Relaxed crystal structures

K2CuInSb2 (Ibam), relaxed in r2SCAN+rVV10:
{"group": "Ibam", "cell": {"a": 6.474, "b": 16.282, "c": 6.668}, "sites": [["In", "4a", 0, 0, 0.25], ["Cu", "4b", 0.5, 0, 0.25], ["Sb", "8j", 0.2706, 0.0995, 0], ["K", "8j", 0.7565, 0.1719, 0]]}

Cs2Cu2In2Te5 (I-4), relaxed in r2SCAN+rVV10:
{"group": "I-4", "cell": {"a": 9.954, "c": 15.959}, "sites": [["Cs", "8g", 0.111, 0.3123, 0.4993], ["Cu", "8g", 0.2254, 0.0387, 0.2676], ["In", "8g", 0.8977, 0.2102, 0.2416], ["Te", "4e", 0, 0, 0.3535], ["Te", "8g", 0.3908, 0.1851, 0.3516], ["Te", "8g", 0.7926, 0.3901, 0.3584]]}

Cu2In2Te3I2 (C2), relaxed in r2SCAN+rVV10:
{"group": "I2", "cell": {"a": 9.717, "b": 6.102, "c": 9.757, "beta": 89.82}, "sites": [["Cu", "4c", 0.2012, 0, 0.412], ["In", "4c", 0.3877, -0.0077, 0.8023], ["I", "4c", 0.1113, 0.2329, 0.1988], ["Te", "4c", 0.3226, 0.2523, 0.5773], ["Te", "2b", 0.5, 0.2744, 0]]}

TlCu3In6SiTe13 (R3), relaxed in r2SCAN+rVV10:
{"group": "R3", "cell": {"a": 11.415, "c": 20.845}, "sites": [["Tl", "3a", 0, 0, -0.042], ["Te", "3a", 0, 0, 0.497], ["Si", "3a", 0, 0, 0.6173], ["Cu", "9b", 0.5689, 0.8511, 0.1295], ["In", "9b", 0.4325, 0.1403, 0.1273], ["In", "9b", 0.4383, 0.1616, 0.6199], ["Te", "9b", 0.4303, 0.1579, -0.01], ["Te", "9b", 0.5984, 0.8675, 0.0067], ["Te", "9b", 0.4476, 0.1681, 0.4862], ["Te", "9b", 0.5834, 0.8706, 0.5128]]}

TlCu3In6GeTe13 (R3), relaxed in r2SCAN+rVV10:
{"group": "R3", "cell": {"a": 11.432, "c": 20.913}, "sites": [["Tl", "3a", 0, 0, -0.0426], ["Te", "3a", 0, 0, 0.4927], ["Ge", "3a", 0, 0, 0.6166], ["Cu", "9b", 0.5684, 0.8513, 0.129], ["In", "9b", 0.4311, 0.139, 0.1276], ["In", "9b", 0.438, 0.1597, 0.6211], ["Te", "9b", 0.422, 0.1535, -0.0086], ["Te", "9b", 0.5985, 0.8695, 0.0068], ["Te", "9b", 0.4465, 0.1684, 0.4878], ["Te", "9b", 0.5829, 0.8703, 0.5124]]}

TlCu3In6SnTe13 (R3), relaxed in r2SCAN+rVV10:
{"group": "R3", "cell": {"a": 11.467, "c": 21.145}, "sites": [["Tl", "3a", 0, 0, -0.0458], ["Te", "3a", 0, 0, 0.4866], ["Sn", "3a", 0, 0, 0.6164], ["Cu", "9b", 0.5698, 0.8529, 0.1269], ["In", "9b", 0.4287, 0.1373, 0.1286], ["In", "9b", 0.44, 0.1586, 0.622], ["Te", "9b", 0.4076, 0.1445, -0.0058], ["Te", "9b", 0.5984, 0.8723, 0.0059], ["Te", "9b", 0.4445, 0.1686, 0.49], ["Te", "9b", 0.5832, 0.8703, 0.5111]]}

TlCu3In7Te12I (R3), relaxed in r2SCAN+rVV10:
{"group": "R3", "cell": {"a": 11.474, "c": 21.236}, "sites": [["Tl", "3a", 0, 0, -0.0449], ["I", "3a", 0, 0, 0.4939], ["In", "3a", 0, 0, 0.6288], ["Cu", "9b", 0.5807, 0.8645, 0.1254], ["In", "9b", 0.4264, 0.1373, 0.1271], ["In", "9b", 0.4389, 0.1568, 0.6234], ["Te", "9b", 0.4029, 0.1431, -0.0061], ["Te", "9b", 0.5979, 0.8731, 0.0056], ["Te", "9b", 0.4444, 0.1684, 0.4919], ["Te", "9b", 0.5814, 0.8668, 0.5108]]}

TlCu3In6GeSe13 (R3), relaxed in r2SCAN+rVV10:
{"group": "R3", "cell": {"a": 10.65, "c": 19.425}, "sites": [["Tl", "3a", 0, 0, -0.0284], ["Se", "3a", 0, 0, 0.4962], ["Ge", "3a", 0, 0, 0.6171], ["Cu", "9b", 0.5677, 0.8523, 0.1285], ["In", "9b", 0.4301, 0.1411, 0.1293], ["In", "9b", 0.4367, 0.1621, 0.62], ["Se", "9b", 0.4285, 0.1552, -0.008], ["Se", "9b", 0.5969, 0.8649, 0.0054], ["Se", "9b", 0.4463, 0.1672, 0.4872], ["Se", "9b", 0.5825, 0.8675, 0.5129]]}

TlCu3In6GeTeSe12 (R3), relaxed in r2SCAN+rVV10:
{"group": "R3", "cell": {"a": 10.706, "c": 19.612}, "sites": [["Tl", "3a", 0, 0, -0.031], ["Te", "3a", 0, 0, 0.4913], ["Ge", "3a", 0, 0, 0.6209], ["Cu", "9b", 0.5824, 0.8635, 0.1254], ["In", "9b", 0.4309, 0.1381, 0.1303], ["In", "9b", 0.4356, 0.1626, 0.62], ["Se", "9b", 0.4291, 0.1535, -0.0055], ["Se", "9b", 0.5992, 0.8652, 0.0029], ["Se", "9b", 0.4504, 0.1673, 0.4884], ["Se", "9b", 0.5802, 0.8691, 0.5126]]}

TlCu3In6SnSe13 (R3), relaxed in r2SCAN+rVV10:
{"group": "R3", "cell": {"a": 10.69, "c": 19.668}, "sites": [["Tl", "3a", 0, 0, -0.0325], ["Se", "3a", 0, 0, 0.4884], ["Sn", "3a", 0, 0, 0.6163], ["Cu", "9b", 0.5694, 0.8546, 0.1261], ["In", "9b", 0.4275, 0.1386, 0.1303], ["In", "9b", 0.4394, 0.1597, 0.6213], ["Se", "9b", 0.4125, 0.1452, -0.0049], ["Se", "9b", 0.5968, 0.8695, 0.0045], ["Se", "9b", 0.4437, 0.1673, 0.49], ["Se", "9b", 0.5822, 0.8676, 0.5114]]}

TlCu3In6SiTe13 (P1), relaxed in r2SCAN+rVV10:
{"group": "P1", "cell": {"a": 9.375, "b": 9.666, "c": 9.787, "alpha": 72.72, "beta": 71.83, "gamma": 73.55}, "sites": [["Tl", "1a", 0.962, 0.9742, 0.9291], ["Te", "1a", 0.4888, 0.4871, 0.4887], ["In", "1a", 0.6161, 0.6226, 0.6135], ["Cu", "1a", 0.7038, 0.4146, 0.273], ["Cu", "1a", 0.2717, 0.6909, 0.4101], ["Cu", "1a", 0.4005, 0.2763, 0.6972], ["In", "1a", 0.5544, 0.8347, 0.9911], ["In", "1a", 0.9959, 0.5557, 0.837], ["In", "1a", 0.8374, 0.991, 0.5585], ["Si", "1a", 0.0585, 0.3413, 0.481], ["In", "1a", 0.4625, 0.0623, 0.3325], ["In", "1a", 0.3432, 0.4558, 0.0649], ["Te", "1a", 0.3954, 0.7261, 0.857], ["Te", "1a", 0.861, 0.3999, 0.7186], ["Te", "1a", 0.7335, 0.8594, 0.3964], ["Te", "1a", 0.617, 0.2804, 0.1309], ["Te", "1a", 0.1272, 0.5753, 0.3026], ["Te", "1a", 0.2635, 0.1469, 0.5939], ["Te", "1a", 0.9456, 0.2328, 0.3439], ["Te", "1a", 0.312, 0.9305, 0.215], ["Te", "1a", 0.209, 0.3146, 0.9409], ["Te", "1a", 0.0985, 0.798, 0.6374], ["Te", "1a", 0.6335, 0.0951, 0.7956], ["Te", "1a", 0.8028, 0.6468, 0.0907]]}

TlCu3In6SiTe13 (P1), relaxed in r2SCAN:
{"group": "P1", "cell": {"a": 9.488, "b": 9.754, "c": 9.882, "alpha": 72.73, "beta": 71.87, "gamma": 73.52}, "sites": [["Tl", "1a", 0.9573, 0.9718, 0.9232], ["Te", "1a", 0.4897, 0.4882, 0.4896], ["In", "1a", 0.6161, 0.6221, 0.6146], ["Cu", "1a", 0.7017, 0.4147, 0.2743], ["Cu", "1a", 0.273, 0.6889, 0.41], ["Cu", "1a", 0.3996, 0.2781, 0.6952], ["In", "1a", 0.5543, 0.8348, 0.9907], ["In", "1a", 0.996, 0.5559, 0.8362], ["In", "1a", 0.8375, 0.9915, 0.5582], ["Si", "1a", 0.0585, 0.3424, 0.4797], ["In", "1a", 0.4624, 0.0621, 0.3346], ["In", "1a", 0.3437, 0.4555, 0.0657], ["Te", "1a", 0.3989, 0.7226, 0.8587], ["Te", "1a", 0.8635, 0.4024, 0.7148], ["Te", "1a", 0.7296, 0.8601, 0.4011], ["Te", "1a", 0.6129, 0.2803, 0.1354], ["Te", "1a", 0.1295, 0.5735, 0.3026], ["Te", "1a", 0.2621, 0.1505, 0.5916], ["Te", "1a", 0.943, 0.2346, 0.3465], ["Te", "1a", 0.3173, 0.9275, 0.2172], ["Te", "1a", 0.2114, 0.319, 0.9377], ["Te", "1a", 0.0964, 0.7967, 0.6352], ["Te", "1a", 0.6308, 0.0933, 0.7934], ["Te", "1a", 0.8007, 0.6443, 0.0879]]}

TlCu3In6SiTe13 (P1), relaxed in r2SCAN+rVV10:
{"group": "P1", "cell": {"a": 8.621, "b": 11.484, "c": 9.546, "alpha": 65.71, "beta": 78.03, "gamma": 67.82}, "sites": [["Tl", "1a", 0.9166, 0.9541, 0.967], ["Cu", "1a", 0.9584, 0.5239, 0.1297], ["Cu", "1a", 0.2278, 0.6861, 0.7087], ["Cu", "1a", 0.6655, 0.4005, 0.575], ["In", "1a", 0.0894, 0.1084, 0.4216], ["In", "1a", 0.1517, 0.418, 0.5582], ["In", "1a", 0.3672, 0.2406, 0.0048], ["In", "1a", 0.4555, 0.5332, 0.1393], ["In", "1a", 0.4988, 0.8205, 0.2903], ["In", "1a", 0.5839, 0.108, 0.4617], ["Si", "1a", 0.7338, 0.6791, 0.7267], ["Te", "1a", 0.0388, 0.2891, 0.1224], ["Te", "1a", 0.122, 0.5984, 0.2539], ["Te", "1a", 0.1801, 0.8465, 0.427], ["Te", "1a", 0.2683, 0.1341, 0.6196], ["Te", "1a", 0.3726, 0.4446, 0.7101], ["Te", "1a", 0.4285, 0.7309, 0.8375], ["Te", "1a", 0.5256, -0.0128, -0.0144], ["Te", "1a", 0.6088, 0.2648, 0.1446], ["Te", "1a", 0.675, 0.5568, 0.2949], ["Te", "1a", 0.7335, 0.8447, 0.4448], ["Te", "1a", 0.7916, 0.1494, 0.6115], ["Te", "1a", 0.8393, 0.4391, 0.7307], ["Te", "1a", 0.9339, 0.7087, 0.8587]]}
